Relaxed crystal structures

CsPbBr3 (Pm-3m), relaxed in r2SCAN+rVV10:
{"group": "Pm-3m", "cell": {"a": 5.882}, "sites": [["Cs", "1a", 0, 0, 0], ["Pb", "1b", 0.5, 0.5, 0.5], ["Br", "3c", 0, 0.5, 0.5]]}

PbBr2 (P-3m1), relaxed in r2SCAN+rVV10:
{"group": "P-3m1", "cell": {"a": 4.399, "c": 6.288}, "sites": [["Pb", "1a", 0, 0, 0], ["Br", "2d", "1/3", "2/3", 0.2661]]}

CsPbBr3 (Pnma), relaxed in r2SCAN+rVV10:
{"group": "Pnma", "cell": {"a": 8.433, "b": 11.736, "c": 7.91}, "sites": [["Cs", "4c", 0.0726, 0.25, 0.9746], ["Pb", "4b", 0, 0, 0.5], ["Br", "4c", 0.4958, 0.25, 0.07], ["Br", "8d", 0.304, 0.0362, 0.6891]]}

RbPbBr3 (Pm-3m), relaxed in r2SCAN+rVV10:
{"group": "Pm-3m", "cell": {"a": 5.87}, "sites": [["Rb", "1a", 0, 0, 0], ["Pb", "1b", 0.5, 0.5, 0.5], ["Br", "3c", 0, 0.5, 0.5]]}

Cs2PbMgBr6 (Fm-3m), relaxed in r2SCAN+rVV10:
{"group": "Fm-3m", "cell": {"a": 11.209}, "sites": [["Cs", "8c", 0.25, 0.25, 0.25], ["Pb", "4a", 0, 0, 0], ["Mg", "4b", 0.5, 0.5, 0.5], ["Br", "24e", 0.2634, 0, 0]]}

Na2PbBr4 (Fd-3m), relaxed in r2SCAN+rVV10:
{"group": "Fd-3m", "origin": 2, "cell": {"a": 12.295}, "sites": [["Pb", "8a", 0.125, 0.125, 0.125], ["Na", "16d", 0.5, 0.5, 0.5], ["Br", "32e", 0.2609, 0.2609, 0.2609]]}

Li2PbBr4 (P4/mmm), relaxed in r2SCAN+rVV10:
{"group": "P4/mmm", "cell": {"a": 5.77, "c": 5.97}, "sites": [["Pb", "1a", 0, 0, 0], ["Li", "2e", 0, 0.5, 0.5], ["Br", "2f", 0, 0.5, 0], ["Br", "1b", 0, 0, 0.5], ["Br", "1d", 0.5, 0.5, 0.5]]}

CsPb2Br5 (I4/mcm), relaxed in r2SCAN+rVV10:
{"group": "I4/mcm", "cell": {"a": 8.452, "c": 14.984}, "sites": [["Cs", "4a", 0, 0, 0.25], ["Pb", "8h", 0.1653, 0.6653, 0], ["Br", "4c", 0, 0, 0], ["Br", "16l", 0.1526, 0.6526, 0.3691]]}

Cs2PbBr4 (I4/mmm), relaxed in r2SCAN+rVV10:
{"group": "I4/mmm", "cell": {"a": 5.841, "c": 17.984}, "sites": [["Pb", "2a", 0, 0, 0], ["Cs", "4e", 0, 0, 0.3617], ["Br", "4c", 0, 0.5, 0], ["Br", "4e", 0, 0, 0.1663]]}

PbBr3 (Fm-3m), relaxed in HSE06:
{"group": "Fm-3m", "cell": {"a": 11.34}, "sites": [["Pb", "4a", 0, 0, 0], ["Pb", "4b", 0.5, 0.5, 0.5], ["Br", "24e", 0.2601, 0, 0]]}
